Relaxed structures from a DFT study of Al(CH3)Br adsorbed on Al-terminated Al3Ta(110)

They can include metastable forms and reference structures, such as a clean host or a free molecule. Learned potentials proposed many of the starting structures, and made any amorphous part.

A slab (Al67BrCH3Ta18), relaxed in rev-vdW-DF2 with the first 48 atoms held:
90
Lattice="10.8783 0 0 -2.7196 12.8247 0 0 0 25" pbc="T T F"
Al 1.36 2.138 6
Al 4.079 2.138 6
Al 6.799 2.138 6
Al 9.518 2.138 6
Al -1.36 6.412 6
Al 1.36 6.412 6
Al 4.079 6.412 6
Al 6.799 6.412 6
Al -1.36 10.687 6
Al 1.36 10.687 6
Al 4.079 10.687 6
Al 6.799 10.687 6
Al 0 0 7.36
Ta 2.72 0 7.36
Al 5.439 0 7.36
Ta 8.159 0 7.36
Ta 0 4.275 7.36
Al 2.72 4.275 7.36
Ta 5.439 4.275 7.36
Al 8.159 4.275 7.36
Al 0 8.55 7.36
Ta 2.72 8.55 7.36
Al 5.439 8.55 7.36
Ta 8.159 8.55 7.36
Al 1.36 2.138 8.72
Al 4.079 2.138 8.72
Al 6.799 2.138 8.72
Al 9.518 2.138 8.72
Al -1.36 6.412 8.72
Al 1.36 6.412 8.72
Al 4.079 6.412 8.72
Al 6.799 6.412 8.72
Al -1.36 10.687 8.72
Al 1.36 10.687 8.72
Al 4.079 10.687 8.72
Al 6.799 10.687 8.72
Ta 0 0 10.079
Al 2.72 0 10.079
Ta 5.439 0 10.079
Al 8.159 0 10.079
Al 0 4.275 10.079
Ta 2.72 4.275 10.079
Al 5.439 4.275 10.079
Ta 8.159 4.275 10.079
Ta 0 8.55 10.079
Al 2.72 8.55 10.079
Ta 5.439 8.55 10.079
Al 8.159 8.55 10.079
Al 1.358 2.135 11.412
Al 4.077 2.141 11.415
Al 6.802 2.138 11.413
Al 9.518 2.133 11.411
Al 1.363 6.418 11.4
Al 4.079 6.41 11.422
Al 6.795 6.41 11.399
Al 9.515 6.411 11.411
Al -1.363 10.69 11.411
Al 1.36 10.69 11.392
Al 4.077 10.684 11.419
Al 6.797 10.687 11.417
Ta 2.713 0.006 12.782
Ta 8.158 0.003 12.789
Ta -0.002 4.264 12.782
Ta 5.449 4.286 12.782
Ta 2.708 8.539 12.826
Ta 8.154 8.548 12.783
Al 5.44 0.02 13.015
Al 10.873 0.001 13.009
Al 2.73 4.278 13.023
Al 8.165 4.263 12.997
Al 5.439 8.527 12.989
Al -0.023 8.558 12.973
Al 1.309 6.355 14.01
Al 6.831 6.394 14.02
Al -1.38 10.693 14.049
Al 1.328 10.743 14.006
Al 1.362 2.139 14.052
Al 4.082 2.148 14.058
Al 6.793 2.148 14.053
Al 9.515 2.134 14.051
Al 4.128 6.372 14.138
Al 9.511 6.41 14.056
Al 4.096 10.716 14.058
Al 6.795 10.681 14.062
Al 2.491 8.475 15.51
Br 4.16 6.96 16.654
H 0.435 9.444 16.781
C 1.422 9.046 17.067
H 1.948 9.831 17.635
H 1.265 8.195 17.748

A slab (Al67BrCH3Ta18), relaxed in rev-vdW-DF2 with the first 48 atoms held:
90
Lattice="10.8783 0 0 -2.7196 12.8247 0 0 0 25" pbc="T T F"
Al 1.36 2.138 6
Al 4.079 2.138 6
Al 6.799 2.138 6
Al 9.518 2.138 6
Al -1.36 6.412 6
Al 1.36 6.412 6
Al 4.079 6.412 6
Al 6.799 6.412 6
Al -1.36 10.687 6
Al 1.36 10.687 6
Al 4.079 10.687 6
Al 6.799 10.687 6
Al 0 0 7.36
Ta 2.72 0 7.36
Al 5.439 0 7.36
Ta 8.159 0 7.36
Ta 0 4.275 7.36
Al 2.72 4.275 7.36
Ta 5.439 4.275 7.36
Al 8.159 4.275 7.36
Al 0 8.55 7.36
Ta 2.72 8.55 7.36
Al 5.439 8.55 7.36
Ta 8.159 8.55 7.36
Al 1.36 2.138 8.72
Al 4.079 2.138 8.72
Al 6.799 2.138 8.72
Al 9.518 2.138 8.72
Al -1.36 6.412 8.72
Al 1.36 6.412 8.72
Al 4.079 6.412 8.72
Al 6.799 6.412 8.72
Al -1.36 10.687 8.72
Al 1.36 10.687 8.72
Al 4.079 10.687 8.72
Al 6.799 10.687 8.72
Ta 0 0 10.079
Al 2.72 0 10.079
Ta 5.439 0 10.079
Al 8.159 0 10.079
Al 0 4.275 10.079
Ta 2.72 4.275 10.079
Al 5.439 4.275 10.079
Ta 8.159 4.275 10.079
Ta 0 8.55 10.079
Al 2.72 8.55 10.079
Ta 5.439 8.55 10.079
Al 8.159 8.55 10.079
Al 1.362 2.135 11.398
Al 4.081 2.135 11.422
Al 6.797 2.143 11.4
Al 9.521 2.136 11.412
Al -1.355 6.415 11.41
Al 1.363 6.413 11.417
Al 4.08 6.409 11.42
Al 6.798 6.415 11.392
Al -1.359 10.687 11.411
Al 1.36 10.687 11.415
Al 4.078 10.686 11.416
Al 6.801 10.686 11.41
Ta 2.71 0.007 12.783
Ta 0.006 4.275 12.783
Ta 5.451 4.263 12.825
Ta 2.721 8.552 12.789
Ta 8.166 8.558 12.783
Ta 5.441 12.819 12.779
Al 5.431 0.004 13.021
Al 2.719 4.251 12.988
Al 8.182 4.284 12.974
Al 0.007 8.555 13.012
Al 5.438 8.566 13.013
Al 8.151 12.814 12.997
Al 1.329 2.118 14.019
Al 6.85 2.084 14.013
Al -1.34 6.419 14.048
Al 6.833 6.469 14.006
Al -1.352 10.698 14.049
Al 4.03 2.095 14.137
Al 9.528 2.137 14.057
Al 1.362 6.406 14.061
Al 4.065 6.44 14.06
Al 1.359 10.697 14.057
Al 4.079 10.689 14.057
Al 6.802 10.686 14.053
Al 5.659 4.207 15.509
Br 4.003 2.676 16.655
H 7.685 5.234 16.788
C 6.711 4.803 17.07
H 6.159 5.567 17.642
H 6.894 3.953 17.746

A slab (Al67BrCH3Ta18), relaxed in rev-vdW-DF2 with the first 48 atoms held:
90
Lattice="10.8783 0 0 -2.7196 12.8247 0 0 0 25" pbc="T T F"
Al 1.36 2.138 6
Al 4.079 2.138 6
Al 6.799 2.138 6
Al 9.518 2.138 6
Al -1.36 6.412 6
Al 1.36 6.412 6
Al 4.079 6.412 6
Al 6.799 6.412 6
Al -1.36 10.687 6
Al 1.36 10.687 6
Al 4.079 10.687 6
Al 6.799 10.687 6
Al 0 0 7.36
Ta 2.72 0 7.36
Al 5.439 0 7.36
Ta 8.159 0 7.36
Ta 0 4.275 7.36
Al 2.72 4.275 7.36
Ta 5.439 4.275 7.36
Al 8.159 4.275 7.36
Al 0 8.55 7.36
Ta 2.72 8.55 7.36
Al 5.439 8.55 7.36
Ta 8.159 8.55 7.36
Al 1.36 2.138 8.72
Al 4.079 2.138 8.72
Al 6.799 2.138 8.72
Al 9.518 2.138 8.72
Al -1.36 6.412 8.72
Al 1.36 6.412 8.72
Al 4.079 6.412 8.72
Al 6.799 6.412 8.72
Al -1.36 10.687 8.72
Al 1.36 10.687 8.72
Al 4.079 10.687 8.72
Al 6.799 10.687 8.72
Ta 0 0 10.079
Al 2.72 0 10.079
Ta 5.439 0 10.079
Al 8.159 0 10.079
Al 0 4.275 10.079
Ta 2.72 4.275 10.079
Al 5.439 4.275 10.079
Ta 8.159 4.275 10.079
Ta 0 8.55 10.079
Al 2.72 8.55 10.079
Ta 5.439 8.55 10.079
Al 8.159 8.55 10.079
Al 1.36 2.14 11.392
Al 4.077 2.134 11.419
Al 6.797 2.137 11.417
Al 9.515 2.14 11.411
Al 1.358 6.416 11.415
Al 4.082 6.413 11.413
Al 6.798 6.408 11.411
Al 9.517 6.409 11.412
Al -1.357 10.693 11.4
Al 1.359 10.685 11.422
Al 4.076 10.685 11.399
Al 6.795 10.686 11.411
Ta -0.007 4.28 12.782
Ta 5.438 4.278 12.789
Ta 8.157 8.539 12.782
Ta 2.729 8.56 12.781
Ta -0.012 12.814 12.826
Ta 5.434 12.823 12.783
Al 10.855 0.009 12.973
Al 2.72 4.295 13.014
Al 8.154 4.276 13.009
Al 5.446 8.538 12.997
Al 0.01 8.553 13.023
Al 2.72 12.801 12.99
Al 9.498 2.143 14.049
Al 1.328 2.193 14.006
Al -1.411 10.63 14.01
Al 4.111 10.669 14.02
Al 6.795 2.131 14.061
Al 4.096 2.167 14.058
Al -1.358 6.413 14.053
Al 1.362 6.423 14.058
Al 4.073 6.423 14.053
Al 6.795 6.409 14.051
Al 1.408 10.647 14.139
Al 6.791 10.685 14.056
Al -0.229 12.751 15.51
Br 1.437 11.232 16.655
H 0.452 0.926 16.786
C 1.424 0.495 17.07
H 1.969 1.252 17.657
H -1.481 12.459 17.731

A slab (Al67BrCH3Ta18), relaxed in rev-vdW-DF2 with the first 48 atoms held:
90
Lattice="10.8783 0 0 -2.7196 12.8247 0 0 0 25" pbc="T T F"
Al 1.36 2.138 6
Al 4.079 2.138 6
Al 6.799 2.138 6
Al 9.518 2.138 6
Al -1.36 6.412 6
Al 1.36 6.412 6
Al 4.079 6.412 6
Al 6.799 6.412 6
Al -1.36 10.687 6
Al 1.36 10.687 6
Al 4.079 10.687 6
Al 6.799 10.687 6
Al 0 0 7.36
Ta 2.72 0 7.36
Al 5.439 0 7.36
Ta 8.159 0 7.36
Ta 0 4.275 7.36
Al 2.72 4.275 7.36
Ta 5.439 4.275 7.36
Al 8.159 4.275 7.36
Al 0 8.55 7.36
Ta 2.72 8.55 7.36
Al 5.439 8.55 7.36
Ta 8.159 8.55 7.36
Al 1.36 2.138 8.72
Al 4.079 2.138 8.72
Al 6.799 2.138 8.72
Al 9.518 2.138 8.72
Al -1.36 6.412 8.72
Al 1.36 6.412 8.72
Al 4.079 6.412 8.72
Al 6.799 6.412 8.72
Al -1.36 10.687 8.72
Al 1.36 10.687 8.72
Al 4.079 10.687 8.72
Al 6.799 10.687 8.72
Ta 0 0 10.079
Al 2.72 0 10.079
Ta 5.439 0 10.079
Al 8.159 0 10.079
Al 0 4.275 10.079
Ta 2.72 4.275 10.079
Al 5.439 4.275 10.079
Ta 8.159 4.275 10.079
Ta 0 8.55 10.079
Al 2.72 8.55 10.079
Ta 5.439 8.55 10.079
Al 8.159 8.55 10.079
Al 1.362 2.136 11.41
Al 4.08 2.137 11.411
Al 6.799 2.137 11.415
Al 9.517 2.136 11.416
Al -1.361 6.418 11.4
Al 1.362 6.411 11.412
Al 4.082 6.41 11.398
Al 6.801 6.409 11.423
Al -1.361 10.689 11.393
Al 1.364 10.69 11.41
Al 4.082 10.688 11.417
Al 6.8 10.683 11.42
Ta 2.727 0.008 12.783
Ta 8.16 0.001 12.789
Ta 0.002 4.269 12.778
Ta 5.43 4.281 12.783
Ta 2.726 8.55 12.784
Ta 8.171 8.537 12.824
Al -0.002 0.016 13.012
Al 5.446 0.005 13.012
Al 2.712 4.264 12.997
Al 8.15 4.278 13.021
Al 5.439 8.526 12.989
Al 0.024 8.559 12.973
Al 4.086 2.148 14.049
Al -1.308 6.357 14.011
Al 4.048 6.393 14.02
Al -1.326 10.743 14.007
Al 1.38 10.694 14.048
Al 1.362 2.135 14.053
Al 6.797 2.147 14.058
Al 9.517 2.139 14.057
Al 1.369 6.411 14.057
Al 6.75 6.371 14.138
Al 4.082 10.681 14.061
Al 6.784 10.714 14.06
Al 8.388 8.474 15.509
Br 6.717 6.961 16.654
H -0.443 9.461 16.782
C -1.42 9.039 17.068
H -1.24 8.178 17.731
H -1.958 9.802 17.654

A slab (Al67BrCH3Ta18), relaxed in rev-vdW-DF2 with the first 48 atoms held:
90
Lattice="10.8783 0 0 -2.7196 12.8247 0 0 0 25" pbc="T T F"
Al 1.36 2.138 6
Al 4.079 2.138 6
Al 6.799 2.138 6
Al 9.518 2.138 6
Al -1.36 6.412 6
Al 1.36 6.412 6
Al 4.079 6.412 6
Al 6.799 6.412 6
Al -1.36 10.687 6
Al 1.36 10.687 6
Al 4.079 10.687 6
Al 6.799 10.687 6
Al 0 0 7.36
Ta 2.72 0 7.36
Al 5.439 0 7.36
Ta 8.159 0 7.36
Ta 0 4.275 7.36
Al 2.72 4.275 7.36
Ta 5.439 4.275 7.36
Al 8.159 4.275 7.36
Al 0 8.55 7.36
Ta 2.72 8.55 7.36
Al 5.439 8.55 7.36
Ta 8.159 8.55 7.36
Al 1.36 2.138 8.72
Al 4.079 2.138 8.72
Al 6.799 2.138 8.72
Al 9.518 2.138 8.72
Al -1.36 6.412 8.72
Al 1.36 6.412 8.72
Al 4.079 6.412 8.72
Al 6.799 6.412 8.72
Al -1.36 10.687 8.72
Al 1.36 10.687 8.72
Al 4.079 10.687 8.72
Al 6.799 10.687 8.72
Ta 0 0 10.079
Al 2.72 0 10.079
Ta 5.439 0 10.079
Al 8.159 0 10.079
Al 0 4.275 10.079
Ta 2.72 4.275 10.079
Al 5.439 4.275 10.079
Ta 8.159 4.275 10.079
Ta 0 8.55 10.079
Al 2.72 8.55 10.079
Ta 5.439 8.55 10.079
Al 8.159 8.55 10.079
Al 1.358 2.138 11.417
Al 4.076 2.14 11.411
Al 6.799 2.14 11.392
Al 9.516 2.134 11.42
Al -1.357 6.413 11.413
Al 1.359 6.408 11.411
Al 4.077 6.41 11.412
Al 6.797 6.416 11.415
Al -1.363 10.685 11.398
Al 1.356 10.686 11.411
Al 4.082 10.693 11.4
Al 6.798 10.685 11.422
Ta 2.714 -0.001 12.783
Ta -0.001 4.278 12.788
Ta 5.432 4.281 12.782
Ta 2.718 8.539 12.782
Ta 8.168 8.561 12.781
Ta 5.427 12.814 12.827
Al 5.415 0.009 12.974
Al 2.714 4.276 13.009
Al 8.159 4.296 13.015
Al 0.007 8.539 12.997
Al 5.449 8.553 13.023
Al 8.159 12.802 12.989
Al 4.059 2.144 14.049
Al 6.767 2.194 14.006
Al 4.028 10.631 14.01
Al -1.328 10.669 14.019
Al 1.355 2.132 14.062
Al 9.534 2.168 14.059
Al 1.356 6.409 14.051
Al 4.081 6.414 14.053
Al 6.801 6.424 14.058
Al 9.512 6.423 14.053
Al 6.847 10.646 14.137
Al 1.351 10.685 14.056
Al 5.219 12.755 15.51
Br 6.876 11.225 16.655
H 5.936 0.985 16.806
C 6.896 0.517 17.079
H 7.469 1.252 17.669
H 3.965 12.483 17.735
